Relaxed point defects in CuBe2O2F (R-3m)

Each is one defect in a periodic cell, named by the atoms that it adds and removes. Nearby atoms may have rearranged, and its site needn't be the most stable one. Unless it was free, the lattice is the bulk crystal's, which may come from another functional.

Be in place of one F atom (Be27Cu13F12O26, charge +1), loosely relaxed in r2SCAN:
78
Lattice="1.3599 5.4959 7.8691 4.0797 -3.9257 7.8691 5.4396 1.5703 -7.8691" pbc="T T T"
O 5.456 1.56 -5.991
F 4.084 0.753 -3.942
F 6.826 0.808 -3.929
F 5.48 3.128 -3.94
Be 4.099 0.785 -2.381
Be 6.809 0.771 -2.371
Be 5.44 3.135 -2.379
O 5.45 -0.003 -1.885
O 4.089 2.349 -1.882
O 6.802 2.348 -1.867
Cu 0.002 -0.001 -0.001
Cu 2.727 -0.003 -0.002
Cu 5.45 -0.022 0.001
Cu 8.172 -0.002 0.002
Cu 6.818 2.336 0.021
Cu 4.098 2.352 0.02
Cu 5.443 4.711 -0.024
O 6.818 -2.374 1.873
O 2.728 -0.015 1.878
O 5.465 -0.016 1.892
O 8.178 -0.014 1.879
O 1.368 2.347 1.862
O 6.827 2.334 1.903
O 5.462 4.702 1.865
O 8.174 4.697 1.909
O 4.105 2.339 1.99
Be 2.652 1.516 2.236
Be 4.093 4.011 2.23
Be 1.361 -0.808 2.388
Be 4.099 -0.799 2.391
Be 6.83 -0.814 2.372
Be 9.52 -0.802 2.372
Be 5.571 1.489 2.391
Be 8.201 1.551 2.383
Be 6.824 3.909 2.392
Be 5.46 6.283 2.37
Be 4.257 2.252 3.717
F 4.078 -0.786 3.942
F 6.82 -0.814 3.922
F 2.816 1.638 3.942
F 8.183 1.559 3.93
F 4.073 3.812 3.935
F 6.797 3.927 3.942
Be 5.45 1.561 5.449
Be 5.442 -3.146 5.487
Be 4.086 -0.798 5.501
Be 6.806 -0.795 5.477
Be 8.162 1.567 5.482
Be 1.359 3.926 5.497
Be 6.816 3.922 5.501
Be 9.526 3.919 5.505
Be 4.095 3.943 5.647
Be 2.709 1.547 5.654
O 6.787 0.784 5.933
O 2.727 -1.576 5.997
O 5.446 -1.581 5.969
O 4.084 0.78 6.015
O 9.527 0.777 5.973
O 2.732 3.132 6.016
O 5.446 3.134 6.009
O 8.166 3.131 5.986
O 4.091 5.495 5.989
Cu 5.442 -1.569 7.84
Cu 6.781 0.779 7.823
Cu 4.109 0.771 7.898
Cu 2.719 3.135 7.904
Cu 8.16 3.14 7.861
Cu 5.465 3.157 7.897
O 6.812 0.782 9.725
O 4.107 0.777 9.775
O 5.454 3.138 9.779
Be 5.451 -0.002 10.245
Be 6.811 2.361 10.243
Be 4.1 2.347 10.268
F 5.491 -0.028 11.804
F 4.095 2.344 11.82
F 6.828 2.313 11.799
O 5.451 1.56 13.86

Be in place of one F atom (Be27Cu13F12O26, charge +3), loosely relaxed in r2SCAN:
78
Lattice="1.3599 5.4959 7.8691 4.0797 -3.9257 7.8691 5.4396 1.5703 -7.8691" pbc="T T T"
O 5.468 1.565 -5.997
F 4.089 0.743 -3.956
F 5.488 3.135 -3.954
F 6.833 0.789 -3.936
Be 4.108 0.778 -2.404
Be 6.817 0.758 -2.385
Be 5.446 3.136 -2.403
O 5.454 -0.024 -1.908
O 4.094 2.346 -1.923
O 6.803 2.337 -1.871
Cu 0.003 -0.002 0
Cu 2.724 -0.01 -0.007
Cu 5.46 -0.043 -0.039
Cu 8.183 -0.001 -0.002
Cu 6.821 2.345 -0.005
Cu 4.073 2.358 -0.043
Cu 5.479 4.722 -0.043
O 5.494 4.718 1.842
O 6.819 -2.368 1.878
O 2.727 -0.047 1.863
O 5.447 -0.023 1.859
O 8.173 -0.011 1.875
Be 5.531 1.503 1.898
O 6.818 2.334 1.88
O 1.375 2.35 1.853
O 8.175 4.678 1.916
Be 2.592 1.45 2.135
O 4.112 2.333 2.056
Be 4.134 4.091 2.139
Be 1.346 -0.832 2.39
Be 4.09 -0.819 2.397
Be 6.836 -0.809 2.372
Be 9.511 -0.804 2.368
Be 8.197 1.536 2.401
Be 6.835 3.912 2.39
Be 5.474 6.31 2.367
Be 3.878 2.468 3.587
F 4.129 -0.669 3.94
F 6.781 -0.741 3.917
F 8.12 1.553 3.941
F 6.732 3.813 3.936
F 2.814 1.559 3.975
F 4.152 3.841 3.972
Be 5.446 -3.145 5.497
Be 4.096 -0.815 5.495
Be 6.81 -0.807 5.465
Be 8.186 1.573 5.489
Be 1.365 3.932 5.502
Be 6.84 3.91 5.489
Be 9.541 3.917 5.516
Be 2.698 1.542 5.719
Be 4.1 3.954 5.724
O 2.74 -1.57 5.994
O 5.454 -1.573 5.972
O 4.099 0.792 6.019
O 6.814 0.772 5.995
O 9.539 0.775 5.963
Be 5.476 1.545 5.987
O 2.751 3.125 6.023
O 5.448 3.113 6.025
O 8.172 3.129 5.999
O 4.102 5.496 6.001
Cu 5.44 -1.571 7.836
Cu 4.086 0.757 7.924
Cu 6.85 0.772 7.875
Cu 2.712 3.132 7.911
Cu 5.462 3.15 7.926
Cu 8.175 3.149 7.87
O 6.824 0.781 9.75
O 4.104 0.766 9.792
O 5.456 3.129 9.797
Be 5.445 -0.002 10.26
Be 4.098 2.336 10.293
Be 6.82 2.377 10.274
F 5.551 -0.06 11.81
F 4.098 2.34 11.835
F 6.839 2.323 11.816
O 5.462 1.555 13.87

Be in place of one F atom (Be27Cu13F12O26, charge -1), loosely relaxed in r2SCAN:
78
Lattice="1.3599 5.4959 7.8691 4.0797 -3.9257 7.8691 5.4396 1.5703 -7.8691" pbc="T T T"
O 5.435 1.576 -5.999
F 4.087 0.794 -3.98
F 6.833 0.837 -3.969
F 5.472 3.157 -3.941
Be 4.097 0.794 -2.431
Be 6.83 0.809 -2.406
Be 5.473 3.15 -2.389
O 5.459 0.02 -1.961
O 4.093 2.362 -1.949
O 6.809 2.36 -1.892
O 5.464 4.711 -1.861
Cu 2.701 -0.034 -0.109
Cu 5.464 -0.016 -0.074
Cu 4.098 2.366 -0.075
Cu 0.003 0.003 -0.002
Cu 8.168 0.066 0.046
Cu 6.835 2.343 0.041
Cu 5.436 4.703 0.013
O 2.697 -0.013 1.748
O 5.438 -0.002 1.798
O 4.088 2.361 1.786
O 6.789 -2.362 1.881
O 8.144 -0.007 1.945
O 5.44 4.711 1.884
O 8.159 4.705 1.925
O 6.773 2.339 1.959
Be 4.071 -0.822 2.17
Be 2.699 1.579 2.184
Be 1.356 -0.786 2.345
Be 4.079 3.915 2.337
Be 5.434 6.283 2.344
Be 6.782 -0.785 2.363
Be 9.51 -0.779 2.376
Be 5.423 1.56 2.392
Be 6.795 3.913 2.384
Be 8.151 1.569 2.471
F 4.034 -0.718 3.72
F 2.784 1.492 3.728
F 6.748 -0.808 3.922
F 4.084 3.895 3.897
F 6.825 3.936 3.932
Be 4.162 0.811 4.032
F 8.107 1.526 4.019
Be 5.543 1.613 5.417
Be 4.104 3.911 5.449
Be 5.435 -3.126 5.466
Be 6.801 -0.776 5.473
Be 8.185 1.575 5.548
Be 1.395 3.907 5.537
Be 6.836 3.945 5.477
Be 9.548 3.953 5.526
O 4.16 0.817 5.57
O 5.478 3.137 5.917
O 4.091 5.496 5.894
O 2.72 -1.555 6.004
O 5.457 -1.568 5.993
O 6.809 0.791 5.981
O 2.765 3.141 6.021
O 8.185 3.152 5.993
Be 4.091 -0.706 6.074
Be 2.804 1.529 6.07
Cu 5.404 3.06 7.82
Cu 5.426 -1.494 7.879
Cu 6.706 0.777 7.876
Cu 2.762 3.081 7.913
Cu 8.153 3.171 7.873
Cu 3.92 0.668 8.076
O 5.419 -1.556 9.749
O 5.423 3.101 9.713
O 6.792 0.776 9.769
O 4.082 0.784 10.037
Be 6.787 2.345 10.223
Be 5.433 0.005 10.321
Be 4.077 2.34 10.316
F 6.763 2.377 11.783
F 5.548 -0.071 11.872
F 4.104 2.459 11.863
O 5.46 1.57 13.864

Be in place of one F atom (Be27Cu13F12O26, charge +2, atomic moments summing to 0.7 μB), loosely relaxed in r2SCAN:
78
Lattice="1.3599 5.4959 7.8691 4.0797 -3.9257 7.8691 5.4396 1.5703 -7.8691" pbc="T T T"
O 5.458 1.562 -6.006
F 4.1 0.692 -3.991
F 5.559 3.169 -4
F 6.823 0.794 -3.915
Be 5.467 3.12 -2.452
Be 4.117 0.772 -2.445
Be 6.818 0.756 -2.363
O 4.105 2.345 -2.096
O 5.459 -0.029 -1.9
O 5.496 4.7 -1.945
O 2.764 0.007 -1.848
O 6.797 2.322 -1.828
Cu 4.108 2.374 -0.188
Cu 5.486 4.689 -0.056
Cu 2.755 -0.004 0.003
Cu 5.417 0.006 -0.027
Cu 8.184 0.003 -0.007
Cu 6.74 2.347 0.039
O 1.381 2.357 1.809
Be 4.145 3.947 1.826
O 5.491 4.707 1.834
O 6.812 -2.353 1.865
O 2.724 -0.041 1.874
O 5.412 0.025 1.865
O 8.171 -0.006 1.858
Be 2.705 1.504 1.868
O 6.767 2.331 1.931
O 8.171 4.68 1.973
Be 5.396 1.58 2.051
Be 6.806 -0.777 2.332
Be 9.527 -0.805 2.336
O 3.998 2.389 2.28
Be 5.455 6.283 2.346
Be 1.35 -0.803 2.411
Be 4.086 -0.791 2.419
Be 8.154 1.537 2.4
Be 6.807 3.906 2.433
Be 3.183 2.879 3.646
F 6.74 -0.713 3.863
F 8.166 1.547 3.936
F 1.739 3.724 3.885
F 4.102 -0.693 3.958
F 6.756 3.82 3.977
F 2.79 1.537 4.161
F 4.171 3.859 4.163
Be 6.822 -0.812 5.398
Be 5.482 -3.158 5.489
Be 4.108 -0.815 5.503
Be 8.203 1.565 5.477
Be 6.847 3.901 5.523
Be 9.556 3.907 5.528
Be 1.418 3.903 5.589
Be 2.724 1.509 5.73
Be 4.147 3.938 5.727
O 5.47 -1.588 5.937
O 6.825 0.77 5.941
Be 5.478 1.541 5.947
O 2.751 -1.585 5.997
O 8.198 3.115 6.005
O 4.122 0.76 6.086
O 2.765 3.115 6.115
O 5.488 3.102 6.098
Cu 5.5 -1.571 7.797
Cu 6.891 0.731 7.824
Cu 8.187 3.145 7.867
Cu 1.382 5.487 7.862
Cu 4.083 0.753 7.959
Cu 2.73 3.11 7.983
Cu 5.501 3.121 7.975
O 6.829 0.777 9.714
O 4.094 0.766 9.825
O 5.461 3.133 9.833
Be 5.446 0.003 10.137
Be 4.099 2.347 10.318
Be 6.838 2.362 10.268
F 6.858 2.286 11.807
F 4.13 2.306 11.854
O 5.487 1.533 13.852

Be in place of one O atom (Be27Cu13F13O25, charge +2), loosely relaxed in r2SCAN:
78
Lattice="1.3599 5.4959 7.8691 4.0797 -3.9257 7.8691 5.4396 1.5703 -7.8691" pbc="T T T"
Cu 5.439 1.569 -7.583
Be 5.44 1.571 -4.35
F 4.173 0.842 -4.018
F 6.705 0.836 -4.02
F 5.442 3.034 -4.018
Be 4.05 0.774 -2.207
Be 6.824 0.765 -2.206
Be 5.444 3.171 -2.205
O 5.435 0.014 -1.883
O 6.789 2.344 -1.881
O 4.092 2.352 -1.881
Cu 2.723 0 -0.015
Cu 5.426 -0.01 0.019
Cu 8.159 0.003 -0.017
Cu 6.81 2.345 0.022
Cu 4.081 2.37 0.021
Cu 5.437 4.711 -0.016
O 6.755 -2.345 1.861
O 2.759 0.008 1.859
O 5.442 0.002 1.891
O 8.136 0.027 1.857
O 1.394 2.387 1.857
O 4.083 2.353 1.892
O 6.797 2.353 1.892
O 5.43 4.675 1.858
O 8.172 4.665 1.861
Be 1.525 -0.885 2.112
Be 9.525 -0.592 2.113
Be 5.27 6.189 2.112
Be 4.116 -0.796 2.39
Be 6.779 -0.769 2.379
Be 2.746 1.58 2.379
Be 5.441 1.569 2.396
Be 8.152 1.605 2.389
Be 4.056 3.9 2.39
Be 6.796 3.898 2.379
F 4.054 -0.779 3.937
F 6.834 -0.807 3.929
F 2.682 1.55 3.929
F 8.167 1.544 3.936
F 5.439 1.569 3.948
F 4.099 3.945 3.936
F 6.801 3.966 3.929
Be 5.406 -3.145 5.525
Be 4.09 -0.778 5.492
Be 6.785 -0.774 5.49
Be 2.736 1.577 5.49
Be 5.439 1.571 5.505
Be 8.147 1.576 5.491
Be 4.08 3.913 5.492
Be 6.797 3.908 5.489
Be 9.539 3.9 5.524
Be 1.372 3.957 5.524
O 2.721 -1.573 5.98
O 5.442 -1.568 5.981
O 4.073 0.785 5.995
O 6.802 0.78 5.996
O 9.52 0.786 5.981
O 2.72 3.136 5.979
O 5.442 3.146 5.994
O 8.154 3.142 5.981
O 4.077 5.496 5.98
Cu 5.457 -1.563 7.843
Cu 2.715 3.12 7.844
Cu 8.145 3.151 7.844
Cu 4.086 0.785 7.871
Cu 6.797 0.792 7.872
Cu 5.435 3.133 7.871
O 4.087 0.775 9.757
O 6.806 0.795 9.757
O 5.429 3.139 9.758
Be 5.457 0.037 10.268
Be 4.104 2.322 10.269
Be 6.76 2.349 10.269
F 5.436 0.002 11.822
F 4.085 2.357 11.823
F 6.8 2.35 11.823
O 5.439 1.57 13.959

Be in place of one O atom (Be27Cu13F13O25, charge +4), loosely relaxed in r2SCAN:
78
Lattice="1.3599 5.4959 7.8691 4.0797 -3.9257 7.8691 5.4396 1.5703 -7.8691" pbc="T T T"
F 6.671 0.845 -4.052
F 5.453 2.993 -4.056
F 4.203 0.869 -4.047
Be 5.447 1.571 -3.569
Be 3.997 0.741 -1.953
O 5.434 0.041 -1.896
Be 6.875 0.733 -1.947
O 4.114 2.337 -1.892
O 6.76 2.328 -1.898
Be 5.44 3.23 -1.944
Cu 8.244 -0.052 0.011
Cu 2.626 -0.048 0.009
Cu 5.432 -0.024 0.023
Cu 6.815 2.346 0.02
Cu 4.058 2.364 0.023
Cu 5.451 4.82 0.013
O 6.796 -2.34 1.831
O 1.379 2.353 1.826
O 8.15 4.695 1.828
O 2.742 -0.019 1.869
O 5.473 -0.001 1.884
O 8.166 0.028 1.87
O 4.064 2.325 1.881
O 6.784 2.381 1.88
O 5.415 4.702 1.87
Be 1.778 -1.046 2.438
Be 4.17 -0.794 2.366
Be 6.812 -0.77 2.38
Be 9.537 -0.297 2.437
Be 2.729 1.551 2.378
Be 5.441 1.568 2.389
Be 8.124 1.65 2.365
Be 4.031 3.851 2.364
Be 6.782 3.925 2.378
Be 5.011 6.05 2.444
F 4.045 -0.806 3.909
F 6.863 -0.813 3.919
F 2.662 1.529 3.917
F 5.44 1.571 3.926
F 8.198 1.552 3.908
F 4.077 3.966 3.907
F 6.793 3.992 3.916
Be 5.418 -3.134 5.417
Be 1.375 3.939 5.416
Be 9.523 3.905 5.418
Be 4.107 -0.777 5.467
Be 6.769 -0.757 5.457
Be 2.755 1.583 5.455
Be 5.439 1.573 5.472
Be 8.139 1.593 5.465
Be 4.07 3.898 5.466
Be 6.79 3.887 5.456
O 2.757 -1.593 6.001
O 5.454 -1.579 5.954
O 4.072 0.782 5.967
O 6.807 0.784 5.968
O 9.52 0.828 6.002
O 2.701 3.13 5.954
O 5.436 3.15 5.968
O 8.157 3.16 5.953
O 4.039 5.476 5.999
Cu 5.436 -1.612 7.826
Cu 4.086 0.797 7.827
Cu 6.794 0.794 7.829
Cu 5.444 3.134 7.829
Cu 2.681 3.153 7.826
Cu 8.197 3.161 7.825
O 4.086 0.769 9.7
O 6.815 0.799 9.701
O 5.424 3.146 9.701
Be 5.483 0.056 10.185
Be 4.11 2.292 10.187
Be 6.732 2.364 10.186
F 5.405 -0.078 11.727
F 4.032 2.424 11.728
F 6.885 2.363 11.728
O 5.438 1.57 13.706
Cu 5.44 1.573 15.624

Be in place of one O atom (Be27Cu13F13O25, charge -2, atomic moments summing to 1.4 μB), loosely relaxed in r2SCAN:
78
Lattice="1.3599 5.4959 7.8691 4.0797 -3.9257 7.8691 5.4396 1.5703 -7.8691" pbc="T T T"
Be 5.442 1.569 -4.363
F 4.2 0.865 -3.773
F 6.674 0.852 -3.768
F 5.451 2.996 -3.772
Be 4.065 0.78 -2.207
Be 6.811 0.779 -2.202
Be 5.44 3.155 -2.208
O 5.436 -0.008 -1.77
O 4.074 2.36 -1.773
O 6.806 2.36 -1.772
Cu 8.222 -0.111 -0.007
Cu 0.004 0.005 0.009
Cu 2.586 -0.022 -0.008
Cu 5.498 4.826 -0.01
Cu 5.45 -0.035 0.101
Cu 4.051 2.357 0.1
Cu 6.814 2.379 0.104
Be 9.528 -0.907 1.75
Be 1.261 -0.73 1.756
Be 5.541 6.342 1.756
O 6.799 -2.337 1.889
O 2.73 0.007 1.924
O 8.158 0.002 1.916
O 1.383 2.348 1.89
O 5.442 4.699 1.914
O 8.14 4.696 1.892
O 5.443 -0.002 1.965
O 4.083 2.354 1.97
O 6.803 2.355 1.972
Be 4.057 -0.789 2.398
Be 6.828 -0.797 2.408
Be 8.178 1.549 2.397
Be 2.702 1.553 2.41
Be 5.443 1.568 2.433
Be 4.089 3.949 2.396
Be 6.796 3.951 2.41
F 4.064 -0.79 3.95
F 8.173 1.553 3.949
F 4.086 3.944 3.948
F 6.866 -0.783 3.972
F 2.693 1.518 3.975
F 5.439 1.569 3.991
F 6.764 3.982 3.975
Be 5.422 -3.149 5.454
Be 4.083 -0.793 5.503
Be 6.802 -0.784 5.531
Be 2.717 1.57 5.532
Be 5.438 1.571 5.543
Be 8.164 1.577 5.503
Be 1.358 3.946 5.453
Be 4.07 3.929 5.503
Be 6.796 3.927 5.533
Be 9.535 3.916 5.455
O 5.451 -1.56 5.926
O 2.717 3.128 5.922
O 8.146 3.144 5.927
O 2.722 -1.567 5.957
O 4.078 0.78 6.004
O 6.803 0.79 6.001
O 9.515 0.785 5.958
O 5.432 3.143 6.005
O 4.08 5.496 5.953
Cu 5.386 -1.708 7.828
Cu 8.295 3.155 7.828
Cu 2.645 3.258 7.826
Cu 4.058 0.791 7.885
Cu 6.806 0.763 7.885
Cu 5.442 3.154 7.886
O 4.079 0.785 9.762
O 6.801 0.783 9.762
O 5.442 3.142 9.762
Be 5.431 -0.028 10.223
Be 4.062 2.378 10.223
Be 6.828 2.359 10.223
F 5.429 -0.071 11.761
F 4.02 2.403 11.762
F 6.865 2.384 11.761
O 5.437 1.57 13.655

Be in place of one O atom (Be27Cu13F13O25, charge -4), loosely relaxed in r2SCAN:
78
Lattice="1.3599 5.4959 7.8691 4.0797 -3.9257 7.8691 5.4396 1.5703 -7.8691" pbc="T T T"
Cu 5.436 1.563 -7.771
Be 5.449 1.565 -4.424
F 4.217 0.878 -3.792
F 6.658 0.852 -3.779
F 5.459 2.973 -3.788
Be 4.066 0.781 -2.227
Be 6.811 0.778 -2.216
Be 5.44 3.154 -2.228
O 5.435 -0.005 -1.783
O 4.078 2.359 -1.786
O 6.802 2.356 -1.779
Cu 8.288 -0.192 -0.027
Cu 2.465 -0.023 -0.034
Cu 5.547 4.926 -0.032
Cu 5.46 -0.044 0.092
Cu 4.036 2.363 0.094
Cu 6.813 2.383 0.105
Be 1.325 -0.767 1.717
Be 9.541 -0.847 1.711
Be 5.483 6.306 1.715
O 6.764 -2.323 1.95
O 2.765 0.006 1.991
O 5.451 -0.002 1.964
O 8.152 0.033 1.966
O 4.083 2.343 1.964
O 1.413 2.372 1.956
O 6.797 2.355 1.977
O 5.419 4.667 1.974
O 8.138 4.656 1.959
Be 4.065 -0.787 2.398
Be 6.844 -0.791 2.412
Be 2.703 1.539 2.42
Be 5.441 1.565 2.417
Be 8.175 1.555 2.396
Be 4.085 3.935 2.395
Be 6.779 3.955 2.422
F 8.153 1.594 3.946
F 4.054 3.899 3.947
F 4.115 -0.794 3.95
F 6.883 -0.758 3.984
F 2.708 1.496 3.994
F 5.439 1.566 3.986
F 6.733 3.975 3.993
Be 5.42 -3.149 5.468
Be 4.095 -0.801 5.502
Be 6.806 -0.777 5.537
Be 2.719 1.563 5.541
Be 5.439 1.572 5.546
Be 8.169 1.591 5.501
Be 1.354 3.948 5.47
Be 4.05 3.931 5.503
Be 6.789 3.924 5.545
Be 9.539 3.917 5.475
O 2.718 -1.547 5.907
O 5.47 -1.546 5.893
O 9.502 0.768 5.9
O 2.711 3.104 5.892
O 8.128 3.155 5.9
O 4.098 5.5 5.887
O 4.088 0.775 6.006
O 6.806 0.8 6.001
O 5.419 3.139 6.002
Cu 5.355 -1.794 7.826
Cu 8.382 3.161 7.828
Cu 2.607 3.316 7.829
Cu 4.074 0.771 7.896
Cu 6.839 0.807 7.892
Cu 5.373 3.191 7.891
O 4.085 0.782 9.77
O 6.803 0.79 9.77
O 5.434 3.14 9.77
Be 5.442 -0.027 10.232
Be 4.054 2.37 10.236
Be 6.822 2.368 10.23
F 5.427 -0.044 11.766
F 4.041 2.394 11.771
F 6.841 2.372 11.764
O 5.438 1.57 13.633

Be in place of one O atom (Be27Cu13F13O25, charge +1, atomic moments summing to 0.7 μB), loosely relaxed in r2SCAN:
78
Lattice="1.3599 5.4959 7.8691 4.0797 -3.9257 7.8691 5.4396 1.5703 -7.8691" pbc="T T T"
Cu 5.441 1.577 -7.829
Be 5.439 1.589 -4.274
F 6.693 0.847 -3.845
F 4.179 0.856 -3.843
F 5.445 3.031 -3.824
Be 4.055 0.777 -2.216
Be 6.818 0.77 -2.22
Be 5.442 3.166 -2.213
O 5.434 0.001 -1.812
O 4.079 2.357 -1.804
O 6.801 2.351 -1.806
Cu 2.699 0.008 -0.005
Cu 8.156 -0.027 -0.014
Cu 5.457 4.729 -0.002
Cu 5.428 -0.004 0.063
Cu 6.809 2.349 0.07
Cu 4.074 2.367 0.071
Be 9.523 -0.798 1.842
O 6.802 -2.347 1.854
Be 1.359 -0.783 1.904
O 2.721 0.007 1.877
O 5.438 -0.001 1.931
O 8.155 -0.008 1.87
O 1.37 2.346 1.852
O 4.082 2.359 1.935
O 6.804 2.352 1.936
O 5.451 4.711 1.878
O 8.149 4.71 1.853
Be 5.437 6.284 1.92
Be 4.081 -0.799 2.4
Be 6.798 -0.785 2.399
Be 2.722 1.573 2.402
Be 5.441 1.57 2.427
Be 8.175 1.572 2.401
Be 4.07 3.932 2.403
Be 6.804 3.921 2.402
F 4.045 -0.785 3.944
F 6.848 -0.804 3.949
F 8.179 1.536 3.947
F 4.101 3.958 3.947
F 2.681 1.539 3.952
F 5.441 1.569 3.975
F 6.794 3.977 3.951
Be 5.419 -3.147 5.47
Be 4.082 -0.784 5.497
Be 6.797 -0.781 5.511
Be 2.725 1.568 5.513
Be 5.44 1.569 5.525
Be 8.157 1.57 5.5
Be 1.365 3.943 5.471
Be 4.08 3.923 5.5
Be 6.796 3.922 5.512
Be 9.531 3.91 5.469
O 2.724 -1.58 5.989
O 5.441 -1.571 5.959
O 4.076 0.781 6.001
O 6.804 0.782 6.002
O 9.524 0.795 6.003
O 2.719 3.137 5.963
O 5.44 3.145 6
O 8.157 3.141 5.964
O 4.068 5.495 5.996
Cu 5.443 -1.597 7.826
Cu 2.704 3.147 7.831
Cu 8.173 3.152 7.831
Cu 4.074 0.787 7.875
Cu 6.798 0.773 7.875
Cu 5.448 3.141 7.873
O 4.079 0.785 9.751
O 6.8 0.78 9.753
O 5.443 3.14 9.751
Be 5.431 0 10.243
Be 6.799 2.344 10.242
Be 4.089 2.359 10.241
F 5.433 -0.05 11.784
F 4.041 2.385 11.782
F 6.845 2.371 11.783
O 5.437 1.566 13.782

Be in place of one O atom (Be27Cu13F13O25, charge +3, atomic moments summing to 0.6 μB), loosely relaxed in r2SCAN:
78
Lattice="1.3599 5.4959 7.8691 4.0797 -3.9257 7.8691 5.4396 1.5703 -7.8691" pbc="T T T"
Cu 5.44 1.569 -7.824
F 6.672 0.842 -4.101
F 4.198 0.87 -4.095
F 5.454 2.999 -4.099
Be 5.446 1.571 -3.674
Be 4.009 0.75 -1.972
Be 6.863 0.74 -1.966
Be 5.441 3.218 -1.971
O 5.435 0.034 -1.907
O 4.108 2.342 -1.904
O 6.769 2.333 -1.909
Cu 2.651 -0.032 0
Cu 5.425 -0.022 0.021
Cu 8.22 -0.044 0.002
Cu 6.823 2.349 0.02
Cu 4.067 2.378 0.022
Cu 5.45 4.79 0.002
O 6.767 -2.338 1.842
O 1.395 2.376 1.842
O 8.163 4.67 1.839
O 2.759 -0.009 1.865
O 5.459 0.002 1.888
O 8.148 0.035 1.867
O 4.075 2.337 1.888
O 6.789 2.369 1.887
O 5.417 4.683 1.867
Be 1.638 -0.961 2.281
Be 9.533 -0.462 2.28
Be 5.151 6.128 2.288
Be 4.144 -0.799 2.377
Be 6.795 -0.768 2.375
Be 2.74 1.563 2.374
Be 5.442 1.569 2.391
Be 8.14 1.629 2.377
Be 4.04 3.876 2.377
Be 6.788 3.911 2.375
F 4.052 -0.796 3.921
F 6.852 -0.808 3.92
F 2.673 1.535 3.918
F 5.44 1.57 3.934
F 8.184 1.551 3.921
F 4.084 3.956 3.921
F 6.794 3.982 3.918
Be 5.404 -3.14 5.452
Be 4.102 -0.777 5.47
Be 6.762 -0.759 5.458
Be 2.759 1.589 5.457
Be 5.438 1.572 5.483
Be 8.14 1.588 5.47
Be 4.073 3.901 5.471
Be 6.793 3.882 5.457
Be 9.535 3.895 5.452
Be 1.377 3.954 5.452
O 2.744 -1.588 5.989
O 5.45 -1.575 5.959
O 4.072 0.782 5.975
O 6.805 0.782 5.975
O 9.52 0.814 5.989
O 2.709 3.131 5.96
O 5.439 3.149 5.976
O 8.156 3.154 5.959
O 4.051 5.482 5.989
Cu 5.436 -1.606 7.831
Cu 4.083 0.797 7.844
Cu 6.792 0.787 7.845
Cu 5.445 3.134 7.844
Cu 2.692 3.156 7.83
Cu 8.19 3.154 7.83
O 4.085 0.768 9.722
O 6.814 0.798 9.724
O 5.424 3.145 9.721
Be 5.47 0.048 10.219
Be 4.108 2.306 10.219
Be 6.744 2.357 10.219
F 5.423 -0.039 11.764
F 4.057 2.39 11.764
F 6.842 2.359 11.764
O 5.439 1.569 13.803

Be in place of one O atom (Be27Cu13F13O25, charge -1, atomic moments summing to 0.7 μB), loosely relaxed in r2SCAN:
78
Lattice="1.3599 5.4959 7.8691 4.0797 -3.9257 7.8691 5.4396 1.5703 -7.8691" pbc="T T T"
Be 5.433 1.559 -4.332
F 6.678 0.846 -3.76
F 4.182 0.854 -3.76
F 5.445 2.996 -3.776
Be 4.06 0.782 -2.195
Be 6.811 0.777 -2.194
Be 5.44 3.155 -2.208
O 5.432 -0.008 -1.768
O 4.072 2.362 -1.771
O 6.806 2.359 -1.77
Cu 8.211 -0.068 -0.01
Cu 2.635 0.022 0.007
Cu 5.502 4.805 -0.004
Cu 5.446 -0.03 0.096
Cu 4.062 2.371 0.099
Cu 6.796 2.35 0.1
O 6.837 -2.343 1.847
Be 9.553 -0.891 1.767
Be 1.2 -0.713 1.814
Be 5.57 6.314 1.787
O 2.685 0.001 1.886
O 8.17 -0.014 1.883
O 1.385 2.361 1.887
O 5.445 4.689 1.914
O 8.134 4.719 1.857
O 5.438 -0.01 1.961
O 4.081 2.348 1.968
O 6.809 2.344 1.969
Be 4.048 -0.793 2.391
Be 6.831 -0.798 2.398
Be 8.187 1.548 2.395
Be 2.698 1.564 2.411
Be 5.442 1.564 2.437
Be 4.087 3.94 2.407
Be 6.796 3.935 2.409
F 4.032 -0.783 3.941
F 8.185 1.545 3.946
F 6.871 -0.79 3.955
F 2.687 1.522 3.972
F 5.442 1.566 3.989
F 4.087 3.953 3.961
F 6.787 3.976 3.972
Be 5.421 -3.135 5.446
Be 9.533 3.921 5.44
Be 4.082 -0.784 5.497
Be 6.804 -0.779 5.519
Be 2.716 1.568 5.53
Be 5.441 1.57 5.539
Be 8.167 1.569 5.5
Be 1.355 3.949 5.454
Be 4.072 3.929 5.511
Be 6.796 3.93 5.531
O 5.449 -1.553 5.92
O 8.159 3.145 5.946
O 2.725 -1.577 5.981
O 4.077 0.784 6.003
O 6.806 0.79 6.001
O 9.519 0.786 5.968
O 2.717 3.138 5.953
O 5.435 3.144 6.004
O 4.062 5.495 6.001
Cu 5.39 -1.672 7.824
Cu 8.218 3.145 7.824
Cu 2.649 3.166 7.831
Cu 4.066 0.79 7.88
Cu 6.802 0.753 7.88
Cu 5.451 3.151 7.88
O 4.081 0.791 9.757
O 6.81 0.785 9.757
O 5.449 3.142 9.755
Be 5.437 -0.013 10.229
Be 4.066 2.381 10.215
Be 6.837 2.355 10.217
F 5.438 -0.064 11.768
F 4.009 2.413 11.754
F 6.89 2.394 11.755
O 5.436 1.579 13.663
Cu 5.439 1.574 15.707
